Relaxed structures from a DFT study of an adlayer of HCOO on Ir(111)

They can include metastable forms and reference structures, such as a clean host or a free molecule. Learned potentials proposed many of the starting structures, and made any amorphous part.

A slab (C7H7Ir96O14), relaxed in rev-vdW-DF2 with the first 64 atoms held:
124
Lattice="10.9144 0 0 -5.4572 9.4522 0 0 0 27.5" pbc="T T F"
Ir 1.364 0.788 6
Ir 4.093 0.788 6
Ir 6.822 0.788 6
Ir 9.55 0.788 6
Ir 0 3.151 6
Ir 2.729 3.151 6
Ir 5.457 3.151 6
Ir 8.186 3.151 6
Ir -1.364 5.514 6
Ir 1.364 5.514 6
Ir 4.093 5.514 6
Ir 6.822 5.514 6
Ir -2.729 7.877 6
Ir 0 7.877 6
Ir 2.729 7.877 6
Ir 5.457 7.877 6
Ir 0 0 8.228
Ir 2.729 0 8.228
Ir 5.457 0 8.228
Ir 8.186 0 8.228
Ir -1.364 2.363 8.228
Ir 1.364 2.363 8.228
Ir 4.093 2.363 8.228
Ir 6.822 2.363 8.228
Ir -2.729 4.726 8.228
Ir 0 4.726 8.228
Ir 2.729 4.726 8.228
Ir 5.457 4.726 8.228
Ir -4.093 7.089 8.228
Ir -1.364 7.089 8.228
Ir 1.364 7.089 8.228
Ir 4.093 7.089 8.228
Ir 0 1.575 10.456
Ir 2.729 1.575 10.456
Ir 5.457 1.575 10.456
Ir 8.186 1.575 10.456
Ir -1.364 3.938 10.456
Ir 1.364 3.938 10.456
Ir 4.093 3.938 10.456
Ir 6.822 3.938 10.456
Ir -2.729 6.301 10.456
Ir 0 6.301 10.456
Ir 2.729 6.301 10.456
Ir 5.457 6.301 10.456
Ir -4.093 8.665 10.456
Ir -1.364 8.665 10.456
Ir 1.364 8.665 10.456
Ir 4.093 8.665 10.456
Ir 1.364 0.788 12.684
Ir 4.093 0.788 12.684
Ir 6.822 0.788 12.684
Ir 9.55 0.788 12.684
Ir 0 3.151 12.684
Ir 2.729 3.151 12.684
Ir 5.457 3.151 12.684
Ir 8.186 3.151 12.684
Ir -1.364 5.514 12.684
Ir 1.364 5.514 12.684
Ir 4.093 5.514 12.684
Ir 6.822 5.514 12.684
Ir -2.729 7.877 12.684
Ir 0 7.877 12.684
Ir 2.729 7.877 12.684
Ir 5.457 7.877 12.684
Ir 2.743 0 14.93
Ir 8.189 0.01 14.903
Ir -1.369 2.377 14.906
Ir 1.38 2.365 14.887
Ir 4.101 2.361 14.935
Ir 6.819 2.355 14.923
Ir -2.719 4.731 14.934
Ir 0.019 4.723 14.918
Ir 2.744 4.725 14.933
Ir 5.48 4.71 14.925
Ir -1.363 7.092 14.934
Ir 1.363 7.08 14.916
Ir 4.098 7.069 14.9
Ir 6.819 7.077 14.92
Ir -5.434 9.441 14.883
Ir 0.017 9.445 14.923
Ir -0.007 1.548 17.023
Ir 4.13 8.682 17.022
Ir 2.7 1.579 17.094
Ir 5.455 1.554 17.096
Ir 8.225 1.563 17.103
Ir -1.321 3.937 17.094
Ir 1.389 3.909 17.095
Ir 4.122 3.943 17.097
Ir 6.865 3.908 17.102
Ir -2.748 6.324 17.096
Ir -0.005 6.288 17.092
Ir 2.728 6.321 17.092
Ir 5.439 6.294 17.098
Ir -4.112 8.67 17.109
Ir -1.338 8.675 17.092
Ir 1.419 8.653 17.093
O 5.346 1.382 19.183
O 2.539 1.715 19.196
O 8.169 1.742 19.196
O 1.478 3.726 19.195
O 6.995 3.7 19.184
O -1.212 4.145 19.188
O 4.235 4.096 19.182
O -0.106 6.135 19.178
O 5.34 6.087 19.193
O -2.866 6.529 19.182
O 2.646 6.505 19.192
O -4.036 8.489 19.2
O 1.591 8.519 19.192
O -1.217 8.845 19.181
C 4.791 0.388 19.731
C 2.01 2.721 19.746
C 7.585 2.723 19.735
C -0.67 5.148 19.732
C 4.795 5.085 19.736
C -3.449 7.508 19.736
C 2.119 7.512 19.743
H 4.785 0.39 20.837
H 7.59 2.734 20.841
H 4.803 5.073 20.841
H -0.689 5.165 20.837
H -3.445 7.5 20.842
H 2.135 7.521 20.849
H 2.002 2.717 20.852

A slab (C7H7Ir96O14), relaxed in rev-vdW-DF2 with the first 64 atoms held:
124
Lattice="10.9144 0 0 -5.4572 9.4522 0 0 0 27.5" pbc="T T F"
Ir 1.364 0.788 6
Ir 4.093 0.788 6
Ir 6.822 0.788 6
Ir 9.55 0.788 6
Ir 0 3.151 6
Ir 2.729 3.151 6
Ir 5.457 3.151 6
Ir 8.186 3.151 6
Ir -1.364 5.514 6
Ir 1.364 5.514 6
Ir 4.093 5.514 6
Ir 6.822 5.514 6
Ir -2.729 7.877 6
Ir 0 7.877 6
Ir 2.729 7.877 6
Ir 5.457 7.877 6
Ir 0 0 8.228
Ir 2.729 0 8.228
Ir 5.457 0 8.228
Ir 8.186 0 8.228
Ir -1.364 2.363 8.228
Ir 1.364 2.363 8.228
Ir 4.093 2.363 8.228
Ir 6.822 2.363 8.228
Ir -2.729 4.726 8.228
Ir 0 4.726 8.228
Ir 2.729 4.726 8.228
Ir 5.457 4.726 8.228
Ir -4.093 7.089 8.228
Ir -1.364 7.089 8.228
Ir 1.364 7.089 8.228
Ir 4.093 7.089 8.228
Ir 0 1.575 10.456
Ir 2.729 1.575 10.456
Ir 5.457 1.575 10.456
Ir 8.186 1.575 10.456
Ir -1.364 3.938 10.456
Ir 1.364 3.938 10.456
Ir 4.093 3.938 10.456
Ir 6.822 3.938 10.456
Ir -2.729 6.301 10.456
Ir 0 6.301 10.456
Ir 2.729 6.301 10.456
Ir 5.457 6.301 10.456
Ir -4.093 8.665 10.456
Ir -1.364 8.665 10.456
Ir 1.364 8.665 10.456
Ir 4.093 8.665 10.456
Ir 1.364 0.788 12.684
Ir 4.093 0.788 12.684
Ir 6.822 0.788 12.684
Ir 9.55 0.788 12.684
Ir 0 3.151 12.684
Ir 2.729 3.151 12.684
Ir 5.457 3.151 12.684
Ir 8.186 3.151 12.684
Ir -1.364 5.514 12.684
Ir 1.364 5.514 12.684
Ir 4.093 5.514 12.684
Ir 6.822 5.514 12.684
Ir -2.729 7.877 12.684
Ir 0 7.877 12.684
Ir 2.729 7.877 12.684
Ir 5.457 7.877 12.684
Ir 6.831 2.343 14.91
Ir -1.355 2.373 14.922
Ir 1.371 2.357 14.935
Ir 4.098 2.356 14.933
Ir -2.712 4.724 14.9
Ir 0.027 4.715 14.927
Ir 2.735 4.732 14.926
Ir 5.451 4.716 14.905
Ir -4.091 7.092 14.911
Ir -1.359 7.062 14.902
Ir 1.371 7.088 14.937
Ir 4.107 7.082 14.924
Ir -2.732 9.448 14.882
Ir 0.007 9.445 14.884
Ir 2.735 9.444 14.931
Ir 5.452 9.451 14.932
Ir 6.832 3.913 17.021
Ir -1.362 8.641 17.005
Ir 2.745 1.525 17.092
Ir -0.012 1.581 17.095
Ir 5.473 1.566 17.106
Ir 8.203 1.597 17.104
Ir 1.411 3.923 17.101
Ir 4.119 3.923 17.101
Ir -1.359 3.97 17.103
Ir -2.739 6.305 17.096
Ir -0.006 6.308 17.102
Ir 2.738 6.321 17.095
Ir 5.492 6.264 17.092
Ir 4.099 8.639 17.096
Ir -4.077 8.673 17.091
Ir 1.329 8.677 17.101
O 2.697 1.289 19.195
O 5.538 1.403 19.199
O -0.214 1.588 19.183
O 8.422 1.64 19.198
O 1.655 3.902 19.185
O 3.938 3.89 19.183
O -1.208 4.178 19.195
O -0.098 6.172 19.188
O 5.685 6.176 19.19
O -2.959 6.265 19.202
O 2.821 6.507 19.18
O 4.005 8.452 19.187
O -3.969 8.815 19.193
O 1.149 8.841 19.203
C 2.082 0.332 19.744
C 6.074 0.4 19.748
C 9.565 1.618 19.739
C 2.8 3.891 19.73
C -0.642 5.173 19.737
C 6.817 6.211 19.747
C 3.405 7.481 19.733
H 9.573 1.626 20.845
H 2.801 3.877 20.836
H -0.63 5.171 20.842
H 3.39 7.483 20.838
H 2.076 0.335 20.85
H 6.066 0.399 20.854
H 6.81 6.176 20.852

A slab (C8H8Ir96O16), relaxed in rev-vdW-DF2 with the first 64 atoms held:
128
Lattice="10.9144 0 0 -5.4572 9.4522 0 0 0 27.5" pbc="T T F"
Ir 1.364 0.788 6
Ir 4.093 0.788 6
Ir 6.822 0.788 6
Ir 9.55 0.788 6
Ir 0 3.151 6
Ir 2.729 3.151 6
Ir 5.457 3.151 6
Ir 8.186 3.151 6
Ir -1.364 5.514 6
Ir 1.364 5.514 6
Ir 4.093 5.514 6
Ir 6.822 5.514 6
Ir -2.729 7.877 6
Ir 0 7.877 6
Ir 2.729 7.877 6
Ir 5.457 7.877 6
Ir 0 0 8.228
Ir 2.729 0 8.228
Ir 5.457 0 8.228
Ir 8.186 0 8.228
Ir -1.364 2.363 8.228
Ir 1.364 2.363 8.228
Ir 4.093 2.363 8.228
Ir 6.822 2.363 8.228
Ir -2.729 4.726 8.228
Ir 0 4.726 8.228
Ir 2.729 4.726 8.228
Ir 5.457 4.726 8.228
Ir -4.093 7.089 8.228
Ir -1.364 7.089 8.228
Ir 1.364 7.089 8.228
Ir 4.093 7.089 8.228
Ir 0 1.575 10.456
Ir 2.729 1.575 10.456
Ir 5.457 1.575 10.456
Ir 8.186 1.575 10.456
Ir -1.364 3.938 10.456
Ir 1.364 3.938 10.456
Ir 4.093 3.938 10.456
Ir 6.822 3.938 10.456
Ir -2.729 6.301 10.456
Ir 0 6.301 10.456
Ir 2.729 6.301 10.456
Ir 5.457 6.301 10.456
Ir -4.093 8.665 10.456
Ir -1.364 8.665 10.456
Ir 1.364 8.665 10.456
Ir 4.093 8.665 10.456
Ir 1.364 0.788 12.684
Ir 4.093 0.788 12.684
Ir 6.822 0.788 12.684
Ir 9.55 0.788 12.684
Ir 0 3.151 12.684
Ir 2.729 3.151 12.684
Ir 5.457 3.151 12.684
Ir 8.186 3.151 12.684
Ir -1.364 5.514 12.684
Ir 1.364 5.514 12.684
Ir 4.093 5.514 12.684
Ir 6.822 5.514 12.684
Ir -2.729 7.877 12.684
Ir 0 7.877 12.684
Ir 2.729 7.877 12.684
Ir 5.457 7.877 12.684
Ir 2.741 0.003 14.924
Ir 8.198 0.003 14.924
Ir -1.361 2.365 14.924
Ir 1.361 2.355 14.913
Ir 4.096 2.365 14.924
Ir 6.818 2.355 14.913
Ir -2.716 4.729 14.924
Ir 0.017 4.718 14.914
Ir 2.741 4.729 14.924
Ir 5.475 4.718 14.915
Ir -1.362 7.091 14.924
Ir 1.36 7.081 14.913
Ir 4.096 7.091 14.924
Ir 6.818 7.081 14.913
Ir -5.44 9.444 14.914
Ir 0.017 9.444 14.914
Ir -0.01 1.558 17.088
Ir 2.718 1.586 17.086
Ir 5.448 1.558 17.088
Ir 8.175 1.586 17.086
Ir -1.335 3.949 17.086
Ir 1.395 3.921 17.088
Ir 4.123 3.949 17.086
Ir 6.852 3.921 17.088
Ir -2.74 6.312 17.086
Ir -0.01 6.284 17.088
Ir 2.718 6.312 17.086
Ir 5.448 6.284 17.088
Ir -4.062 8.647 17.088
Ir 1.395 8.647 17.088
Ir -1.335 8.675 17.086
Ir 4.123 8.675 17.086
O -0.117 1.385 19.177
O 5.34 1.385 19.177
O 2.611 1.758 19.176
O 8.068 1.759 19.176
O 1.509 3.749 19.177
O 6.967 3.749 19.177
O -1.22 4.12 19.175
O 4.238 4.12 19.175
O -0.117 6.111 19.177
O 5.34 6.111 19.177
O -2.847 6.484 19.176
O 2.611 6.484 19.176
O -3.948 8.475 19.177
O 1.509 8.475 19.177
O -1.219 8.846 19.175
O 4.238 8.846 19.175
C 4.787 0.39 19.725
C 10.244 0.39 19.725
C 2.062 2.755 19.726
C 7.52 2.755 19.726
C -0.67 5.116 19.725
C 4.787 5.116 19.725
C -3.395 7.481 19.726
C 2.062 7.481 19.726
H 4.782 0.391 20.831
H 10.239 0.391 20.831
H 2.068 2.757 20.831
H 7.525 2.757 20.831
H -0.675 5.117 20.831
H 4.782 5.117 20.831
H -3.39 7.482 20.831
H 2.068 7.483 20.831

A slab (C8H8Ir96O16), relaxed in rev-vdW-DF2 with the first 64 atoms held:
128
Lattice="10.9144 0 0 -5.4572 9.4522 0 0 0 27.5" pbc="T T F"
Ir 1.364 0.788 6
Ir 4.093 0.788 6
Ir 6.822 0.788 6
Ir 9.55 0.788 6
Ir 0 3.151 6
Ir 2.729 3.151 6
Ir 5.457 3.151 6
Ir 8.186 3.151 6
Ir -1.364 5.514 6
Ir 1.364 5.514 6
Ir 4.093 5.514 6
Ir 6.822 5.514 6
Ir -2.729 7.877 6
Ir 0 7.877 6
Ir 2.729 7.877 6
Ir 5.457 7.877 6
Ir 0 0 8.228
Ir 2.729 0 8.228
Ir 5.457 0 8.228
Ir 8.186 0 8.228
Ir -1.364 2.363 8.228
Ir 1.364 2.363 8.228
Ir 4.093 2.363 8.228
Ir 6.822 2.363 8.228
Ir -2.729 4.726 8.228
Ir 0 4.726 8.228
Ir 2.729 4.726 8.228
Ir 5.457 4.726 8.228
Ir -4.093 7.089 8.228
Ir -1.364 7.089 8.228
Ir 1.364 7.089 8.228
Ir 4.093 7.089 8.228
Ir 0 1.575 10.456
Ir 2.729 1.575 10.456
Ir 5.457 1.575 10.456
Ir 8.186 1.575 10.456
Ir -1.364 3.938 10.456
Ir 1.364 3.938 10.456
Ir 4.093 3.938 10.456
Ir 6.822 3.938 10.456
Ir -2.729 6.301 10.456
Ir 0 6.301 10.456
Ir 2.729 6.301 10.456
Ir 5.457 6.301 10.456
Ir -4.093 8.665 10.456
Ir -1.364 8.665 10.456
Ir 1.364 8.665 10.456
Ir 4.093 8.665 10.456
Ir 1.364 0.788 12.684
Ir 4.093 0.788 12.684
Ir 6.822 0.788 12.684
Ir 9.55 0.788 12.684
Ir 0 3.151 12.684
Ir 2.729 3.151 12.684
Ir 5.457 3.151 12.684
Ir 8.186 3.151 12.684
Ir -1.364 5.514 12.684
Ir 1.364 5.514 12.684
Ir 4.093 5.514 12.684
Ir 6.822 5.514 12.684
Ir -2.729 7.877 12.684
Ir 0 7.877 12.684
Ir 2.729 7.877 12.684
Ir 5.457 7.877 12.684
Ir 2.732 0 14.922
Ir 8.199 0.005 14.929
Ir -1.362 2.364 14.924
Ir 1.359 2.362 14.92
Ir 4.099 2.351 14.905
Ir 6.819 2.357 14.913
Ir -2.724 4.726 14.935
Ir 0 4.744 14.912
Ir 2.733 4.715 14.92
Ir 5.461 4.715 14.933
Ir -1.361 7.093 14.925
Ir 1.39 7.081 14.912
Ir 4.103 7.096 14.915
Ir 6.819 7.073 14.918
Ir -5.439 9.445 14.917
Ir 0.02 9.438 14.904
Ir 0.003 1.549 17.089
Ir 5.461 1.545 17.079
Ir 2.709 1.585 17.085
Ir 8.174 1.592 17.092
Ir 1.34 3.949 17.081
Ir 4.092 3.895 17.084
Ir 6.832 3.927 17.096
Ir -1.342 3.954 17.088
Ir -2.721 6.301 17.097
Ir 0.019 6.332 17.086
Ir 2.77 6.279 17.082
Ir 5.452 6.277 17.087
Ir -4.064 8.636 17.095
Ir 1.402 8.643 17.087
Ir -1.352 8.683 17.076
Ir 4.109 8.684 17.089
O 5.395 1.345 19.176
O -0.082 1.361 19.177
O 2.699 1.801 19.178
O 8.062 1.796 19.181
O 3.941 3.711 19.172
O 6.913 3.766 19.175
O -1.151 4.006 19.173
O 1.121 3.983 19.171
O 2.995 6.244 19.17
O 5.267 6.22 19.173
O -2.795 6.463 19.176
O 0.175 6.513 19.174
O -3.949 8.431 19.181
O 1.416 8.424 19.178
O -1.28 8.88 19.173
O 4.198 8.864 19.177
C 4.785 0.387 19.724
C 10.241 0.388 19.726
C 3.261 2.799 19.719
C 7.492 2.788 19.724
C -0.015 3.999 19.724
C 4.131 6.224 19.723
C -3.375 7.441 19.725
C 0.852 7.428 19.72
H 4.781 0.388 20.832
H 10.235 0.392 20.831
H 7.499 2.798 20.829
H 3.176 2.859 20.82
H -0.015 4.009 20.829
H 4.13 6.204 20.828
H -3.378 7.434 20.83
H 0.93 7.373 20.822

A slab (C8H8Ir96O16), relaxed in rev-vdW-DF2 with the first 64 atoms held:
128
Lattice="10.9144 0 0 -5.4572 9.4522 0 0 0 27.5" pbc="T T F"
Ir 1.364 0.788 6
Ir 4.093 0.788 6
Ir 6.822 0.788 6
Ir 9.55 0.788 6
Ir 0 3.151 6
Ir 2.729 3.151 6
Ir 5.457 3.151 6
Ir 8.186 3.151 6
Ir -1.364 5.514 6
Ir 1.364 5.514 6
Ir 4.093 5.514 6
Ir 6.822 5.514 6
Ir -2.729 7.877 6
Ir 0 7.877 6
Ir 2.729 7.877 6
Ir 5.457 7.877 6
Ir 0 0 8.228
Ir 2.729 0 8.228
Ir 5.457 0 8.228
Ir 8.186 0 8.228
Ir -1.364 2.363 8.228
Ir 1.364 2.363 8.228
Ir 4.093 2.363 8.228
Ir 6.822 2.363 8.228
Ir -2.729 4.726 8.228
Ir 0 4.726 8.228
Ir 2.729 4.726 8.228
Ir 5.457 4.726 8.228
Ir -4.093 7.089 8.228
Ir -1.364 7.089 8.228
Ir 1.364 7.089 8.228
Ir 4.093 7.089 8.228
Ir 0 1.575 10.456
Ir 2.729 1.575 10.456
Ir 5.457 1.575 10.456
Ir 8.186 1.575 10.456
Ir -1.364 3.938 10.456
Ir 1.364 3.938 10.456
Ir 4.093 3.938 10.456
Ir 6.822 3.938 10.456
Ir -2.729 6.301 10.456
Ir 0 6.301 10.456
Ir 2.729 6.301 10.456
Ir 5.457 6.301 10.456
Ir -4.093 8.665 10.456
Ir -1.364 8.665 10.456
Ir 1.364 8.665 10.456
Ir 4.093 8.665 10.456
Ir 1.364 0.788 12.684
Ir 4.093 0.788 12.684
Ir 6.822 0.788 12.684
Ir 9.55 0.788 12.684
Ir 0 3.151 12.684
Ir 2.729 3.151 12.684
Ir 5.457 3.151 12.684
Ir 8.186 3.151 12.684
Ir -1.364 5.514 12.684
Ir 1.364 5.514 12.684
Ir 4.093 5.514 12.684
Ir 6.822 5.514 12.684
Ir -2.729 7.877 12.684
Ir 0 7.877 12.684
Ir 2.729 7.877 12.684
Ir 5.457 7.877 12.684
Ir 5.461 0.016 14.903
Ir 8.196 0.002 14.928
Ir -1.355 2.348 14.923
Ir 1.367 2.344 14.928
Ir 4.086 2.38 14.911
Ir 6.819 2.356 14.911
Ir -2.71 4.718 14.931
Ir 0.009 4.725 14.908
Ir 2.726 4.723 14.92
Ir 5.474 4.718 14.915
Ir -1.351 7.079 14.925
Ir 1.372 7.105 14.905
Ir 4.097 7.084 14.926
Ir 6.824 7.068 14.918
Ir -5.435 9.428 14.92
Ir -2.715 9.438 14.928
Ir 0.009 1.518 17.091
Ir 2.734 1.563 17.087
Ir 5.424 1.605 17.086
Ir 8.171 1.587 17.088
Ir -1.324 3.932 17.09
Ir 1.368 3.902 17.088
Ir 6.857 3.928 17.086
Ir 4.091 3.97 17.082
Ir -2.708 6.288 17.095
Ir 0.027 6.291 17.091
Ir 2.712 6.316 17.074
Ir 5.449 6.285 17.085
Ir -4.052 8.622 17.098
Ir -1.325 8.651 17.081
Ir 1.366 8.697 17.084
Ir 4.097 8.66 17.092
O -0.084 1.263 19.178
O 2.877 1.611 19.165
O 5.152 1.732 19.189
O 8.029 1.764 19.178
O 1.178 3.752 19.177
O 6.99 3.79 19.171
O -1.098 3.871 19.175
O 4.157 4.192 19.172
O 5.342 6.132 19.17
O 0.268 6.273 19.196
O 2.541 6.348 19.158
O -2.775 6.426 19.174
O -3.9 8.412 19.184
O -1.088 8.631 19.176
O 1.184 8.82 19.173
O 4.162 8.785 19.171
C 10.224 0.294 19.723
C 3.999 1.737 19.722
C 7.516 2.782 19.723
C 0.034 3.742 19.72
C 4.746 5.166 19.721
C 1.419 6.297 19.725
C -3.336 7.416 19.725
C 0.048 8.75 19.72
H 10.223 0.29 20.828
H 3.978 1.832 20.824
H 7.526 2.792 20.829
H 0.027 3.638 20.821
H 4.733 5.177 20.827
H 1.443 6.28 20.832
H -3.33 7.415 20.83
H 0.047 8.788 20.827

A slab (C8H8Ir96O16), relaxed in rev-vdW-DF2 with the first 64 atoms held:
128
Lattice="10.9144 0 0 -5.4572 9.4522 0 0 0 27.5" pbc="T T F"
Ir 1.364 0.788 6
Ir 4.093 0.788 6
Ir 6.822 0.788 6
Ir 9.55 0.788 6
Ir 0 3.151 6
Ir 2.729 3.151 6
Ir 5.457 3.151 6
Ir 8.186 3.151 6
Ir -1.364 5.514 6
Ir 1.364 5.514 6
Ir 4.093 5.514 6
Ir 6.822 5.514 6
Ir -2.729 7.877 6
Ir 0 7.877 6
Ir 2.729 7.877 6
Ir 5.457 7.877 6
Ir 0 0 8.228
Ir 2.729 0 8.228
Ir 5.457 0 8.228
Ir 8.186 0 8.228
Ir -1.364 2.363 8.228
Ir 1.364 2.363 8.228
Ir 4.093 2.363 8.228
Ir 6.822 2.363 8.228
Ir -2.729 4.726 8.228
Ir 0 4.726 8.228
Ir 2.729 4.726 8.228
Ir 5.457 4.726 8.228
Ir -4.093 7.089 8.228
Ir -1.364 7.089 8.228
Ir 1.364 7.089 8.228
Ir 4.093 7.089 8.228
Ir 0 1.575 10.456
Ir 2.729 1.575 10.456
Ir 5.457 1.575 10.456
Ir 8.186 1.575 10.456
Ir -1.364 3.938 10.456
Ir 1.364 3.938 10.456
Ir 4.093 3.938 10.456
Ir 6.822 3.938 10.456
Ir -2.729 6.301 10.456
Ir 0 6.301 10.456
Ir 2.729 6.301 10.456
Ir 5.457 6.301 10.456
Ir -4.093 8.665 10.456
Ir -1.364 8.665 10.456
Ir 1.364 8.665 10.456
Ir 4.093 8.665 10.456
Ir 1.364 0.788 12.684
Ir 4.093 0.788 12.684
Ir 6.822 0.788 12.684
Ir 9.55 0.788 12.684
Ir 0 3.151 12.684
Ir 2.729 3.151 12.684
Ir 5.457 3.151 12.684
Ir 8.186 3.151 12.684
Ir -1.364 5.514 12.684
Ir 1.364 5.514 12.684
Ir 4.093 5.514 12.684
Ir 6.822 5.514 12.684
Ir -2.729 7.877 12.684
Ir 0 7.877 12.684
Ir 2.729 7.877 12.684
Ir 5.457 7.877 12.684
Ir 2.73 0.007 14.934
Ir 8.196 -0.001 14.919
Ir 1.368 2.363 14.919
Ir 4.102 2.36 14.915
Ir 6.813 2.357 14.913
Ir 9.553 2.355 14.913
Ir 0.003 4.735 14.9
Ir 2.738 4.727 14.931
Ir 5.46 4.725 14.946
Ir 8.191 4.714 14.924
Ir -4.075 7.073 14.918
Ir -1.362 7.105 14.906
Ir 1.366 7.081 14.912
Ir 4.103 7.085 14.933
Ir -5.438 9.439 14.908
Ir 0.017 9.443 14.911
Ir 0.012 1.544 17.078
Ir 5.459 1.546 17.085
Ir 2.718 1.595 17.098
Ir 8.171 1.588 17.084
Ir -1.336 3.915 17.077
Ir 4.093 3.935 17.101
Ir 6.827 3.926 17.098
Ir 1.349 3.953 17.074
Ir -2.696 6.276 17.077
Ir -0.012 6.314 17.079
Ir 2.737 6.302 17.098
Ir 5.473 6.295 17.102
Ir -4.067 8.634 17.101
Ir 1.4 8.64 17.085
Ir -1.362 8.689 17.078
Ir 4.111 8.683 17.082
O 5.409 1.305 19.18
O -0.06 1.374 19.167
O 2.758 1.849 19.187
O 8.046 1.772 19.173
O -1.119 3.84 19.177
O 3.957 3.797 19.174
O 6.922 3.757 19.178
O 1.146 3.967 19.162
O -2.491 6.261 19.163
O -0.225 6.388 19.18
O 5.614 6.43 19.175
O 2.65 6.471 19.179
O -4.102 8.378 19.19
O 1.524 8.455 19.173
O -1.283 8.851 19.166
O 4.162 8.921 19.178
C 4.823 0.327 19.723
C 10.202 0.45 19.723
C 7.482 2.765 19.722
C 3.318 2.856 19.721
C 0.024 3.848 19.719
C -1.368 6.378 19.721
C 6.252 7.371 19.723
C 2.091 7.463 19.722
H 4.862 0.292 20.828
H 10.153 0.489 20.827
H 7.479 2.764 20.828
H 3.258 2.904 20.824
H 0.038 3.772 20.823
H -1.383 6.447 20.825
H 6.309 7.323 20.826
H 2.099 7.469 20.828

A slab (C9H9Ir96O18), relaxed in rev-vdW-DF2 with the first 64 atoms held:
132
Lattice="10.9144 0 0 -5.4572 9.4522 0 0 0 27.5" pbc="T T F"
Ir 1.364 0.788 6
Ir 4.093 0.788 6
Ir 6.822 0.788 6
Ir 9.55 0.788 6
Ir 0 3.151 6
Ir 2.729 3.151 6
Ir 5.457 3.151 6
Ir 8.186 3.151 6
Ir -1.364 5.514 6
Ir 1.364 5.514 6
Ir 4.093 5.514 6
Ir 6.822 5.514 6
Ir -2.729 7.877 6
Ir 0 7.877 6
Ir 2.729 7.877 6
Ir 5.457 7.877 6
Ir 0 0 8.228
Ir 2.729 0 8.228
Ir 5.457 0 8.228
Ir 8.186 0 8.228
Ir -1.364 2.363 8.228
Ir 1.364 2.363 8.228
Ir 4.093 2.363 8.228
Ir 6.822 2.363 8.228
Ir -2.729 4.726 8.228
Ir 0 4.726 8.228
Ir 2.729 4.726 8.228
Ir 5.457 4.726 8.228
Ir -4.093 7.089 8.228
Ir -1.364 7.089 8.228
Ir 1.364 7.089 8.228
Ir 4.093 7.089 8.228
Ir 0 1.575 10.456
Ir 2.729 1.575 10.456
Ir 5.457 1.575 10.456
Ir 8.186 1.575 10.456
Ir -1.364 3.938 10.456
Ir 1.364 3.938 10.456
Ir 4.093 3.938 10.456
Ir 6.822 3.938 10.456
Ir -2.729 6.301 10.456
Ir 0 6.301 10.456
Ir 2.729 6.301 10.456
Ir 5.457 6.301 10.456
Ir -4.093 8.665 10.456
Ir -1.364 8.665 10.456
Ir 1.364 8.665 10.456
Ir 4.093 8.665 10.456
Ir 1.364 0.788 12.684
Ir 4.093 0.788 12.684
Ir 6.822 0.788 12.684
Ir 9.55 0.788 12.684
Ir 0 3.151 12.684
Ir 2.729 3.151 12.684
Ir 5.457 3.151 12.684
Ir 8.186 3.151 12.684
Ir -1.364 5.514 12.684
Ir 1.364 5.514 12.684
Ir 4.093 5.514 12.684
Ir 6.822 5.514 12.684
Ir -2.729 7.877 12.684
Ir 0 7.877 12.684
Ir 2.729 7.877 12.684
Ir 5.457 7.877 12.684
Ir 8.197 0.003 14.918
Ir -1.362 2.362 14.915
Ir 1.36 2.36 14.921
Ir 4.096 2.352 14.905
Ir 6.815 2.357 14.906
Ir -2.726 4.73 14.94
Ir 0 4.742 14.907
Ir 2.735 4.716 14.92
Ir 5.462 4.722 14.934
Ir -1.363 7.088 14.934
Ir 1.393 7.08 14.909
Ir 4.112 7.098 14.917
Ir -5.433 9.439 14.926
Ir -2.729 9.444 14.937
Ir 0.018 9.438 14.902
Ir -4.074 7.077 14.96
Ir 5.456 1.548 17.071
Ir -0.005 1.552 17.085
Ir 2.709 1.591 17.089
Ir 8.163 1.594 17.072
Ir -1.335 3.941 17.073
Ir 1.344 3.946 17.081
Ir 4.091 3.901 17.088
Ir 6.825 3.923 17.088
Ir 0.039 6.328 17.071
Ir 2.781 6.279 17.084
Ir 5.461 6.284 17.095
Ir -4.05 8.647 17.146
Ir 1.398 8.643 17.08
Ir -1.35 8.68 17.072
Ir 4.095 8.689 17.076
Ir -2.722 6.285 17.152
O -0.182 1.4 19.145
O -1.145 3.954 19.129
O -2.4 6.339 19.135
O 0.24 6.483 19.129
O -1.245 8.879 19.133
O 4.069 8.917 19.124
O 5.397 1.359 19.154
O 2.704 1.809 19.174
O 8.036 1.772 19.151
O 3.939 3.723 19.17
O 6.88 3.725 19.151
O 1.12 3.974 19.161
O 3.006 6.271 19.164
O 5.274 6.277 19.156
O 1.403 8.435 19.16
O -4.2 8.635 19.157
C 4.807 0.384 19.699
C 10.086 0.452 19.692
C 3.262 2.809 19.721
C 7.467 2.754 19.709
C -0.023 3.982 19.709
C 4.144 6.3 19.72
C 0.863 7.418 19.698
C -2.84 5.901 20.304
H 6.995 5.698 20.36
C -3.776 8.557 20.397
H -2.692 8.45 20.538
H 4.804 0.372 20.805
H 10.002 0.49 20.785
H 7.485 2.771 20.813
H 3.174 2.866 20.82
H -0.053 4.027 20.81
H 4.157 6.345 20.822
H 0.909 7.362 20.8
O -2.089 5.793 21.265
O -4.553 8.59 21.347
